Relaxed structures from a DFT study of one Fe atom on free-standing graphene with a six-atom hole (one ring) whose 6 rim atoms are replaced by O

They can include metastable forms and reference structures, such as a clean host or a free molecule. Learned potentials proposed many of the starting structures, and made any amorphous part.

A slab (C60FeO6, net moment 2 μB), relaxed in r2SCAN+rVV10:
67
Lattice="14.7285 0 0 -7.3642 12.7552 0 0 0 14" pbc="T T F"
O 4.601 11.794 6.054
C 3.609 12.212 6.841
C 10.987 0.794 7.239
O 12.219 1.458 7.217
C 2.473 11.388 7.221
Fe 5.951 11.505 7.25
C 12.276 2.829 7.42
C 2.514 9.953 7.403
C 1.234 12.059 7.429
C 8.573 0.718 7.517
C 9.789 1.447 7.509
O -0.016 2.822 7.459
C -1.225 3.515 7.48
C 1.2 3.5 7.547
C 11.054 3.547 7.548
C -1.228 4.939 7.546
C 1.253 7.802 7.546
C 1.274 9.234 7.474
C 0.019 9.93 7.494
C 0.002 11.337 7.519
C 3.626 0.688 7.643
C 6.105 0.699 7.621
O 2.425 1.393 7.622
C 4.868 1.389 7.647
C 7.341 1.416 7.615
C 2.413 2.788 7.608
C 9.805 2.854 7.602
C 1.226 4.928 7.563
C 11.054 4.956 7.618
C 2.447 5.648 7.615
C -2.446 5.66 7.59
C 0.004 5.66 7.551
C -2.441 7.087 7.608
C 0.014 7.079 7.552
C 2.462 7.083 7.602
C -1.221 7.793 7.565
C -1.222 9.219 7.555
C 3.747 9.23 7.633
C -2.455 9.919 7.612
C -2.479 11.343 7.625
C -1.245 12.042 7.593
C 4.879 2.811 7.678
C 7.346 2.821 7.682
C 3.64 3.512 7.659
C 6.107 3.518 7.712
C 8.585 3.538 7.682
C 3.661 4.928 7.671
C 8.597 4.95 7.726
C 4.899 5.637 7.736
C 9.818 5.659 7.698
C 9.826 7.084 7.724
C -3.679 7.796 7.668
C 3.698 7.801 7.675
C -3.691 9.211 7.669
C -4.92 9.928 7.734
O -4.924 11.32 7.711
C -3.726 12.037 7.662
C 6.122 4.94 7.753
C 7.367 5.645 7.775
C 7.386 7.045 7.818
C 4.91 7.06 7.764
C 6.157 7.726 7.836
C 8.606 7.789 7.797
C 8.604 9.213 7.818
C 6.137 9.114 7.895
C 5.011 9.872 7.851
O 7.377 9.866 7.946

A slab (C60FeO6, net moment 2 μB), relaxed in r2SCAN+rVV10:
67
Lattice="14.7285 0 0 -7.3642 12.7552 0 0 0 14" pbc="T T F"
C 3.65 0.716 6.576
C 6.129 0.718 6.581
C 8.609 0.719 6.584
C 11.087 0.72 6.585
O 2.451 1.421 6.57
C 4.892 1.414 6.578
C 7.369 1.43 6.582
C 9.844 1.419 6.582
O 12.287 1.424 6.576
O 0.003 2.834 6.569
C 2.435 2.813 6.573
C 4.902 2.838 6.577
C 7.369 2.84 6.581
C 9.835 2.841 6.581
C 12.302 2.821 6.578
C -1.207 3.52 6.576
C 1.216 3.516 6.573
C 3.662 3.539 6.575
C 6.13 3.547 6.58
C 8.607 3.549 6.582
C 11.075 3.544 6.581
C -1.224 4.945 6.578
C 1.232 4.942 6.575
C 3.677 4.958 6.575
C 6.136 4.973 6.58
C 8.601 4.975 6.584
C 11.058 4.964 6.582
C -2.445 5.668 6.581
C 0.005 5.666 6.577
C 2.453 5.665 6.575
C 4.914 5.675 6.577
C 7.37 5.691 6.585
C 9.822 5.68 6.584
C -2.448 7.099 6.582
C 0.004 7.084 6.579
C 2.455 7.094 6.577
C 4.916 7.104 6.577
C 7.369 7.109 6.588
C 9.819 7.111 6.586
C -3.684 7.816 6.584
C -1.228 7.803 6.581
C 1.236 7.802 6.579
C 3.692 7.811 6.577
C 6.141 7.822 6.582
C 8.597 7.834 6.591
C -3.696 9.236 6.582
C -1.233 9.23 6.581
C 1.242 9.23 6.584
C 3.701 9.23 6.581
C 6.139 9.244 6.587
C 8.597 9.258 6.595
C -2.459 9.939 6.58
C 0.005 9.938 6.583
C 2.469 9.938 6.587
C 4.933 9.941 6.586
C -4.923 9.963 6.585
O 7.359 9.954 6.619
C 0.005 11.348 6.583
O -4.913 11.354 6.576
C -2.471 11.365 6.58
C 2.483 11.364 6.59
O 4.938 11.352 6.618
C -3.71 12.066 6.578
C -1.233 12.06 6.581
C 1.246 12.06 6.585
C 3.716 12.076 6.595
Fe 6.982 12.079 7.431
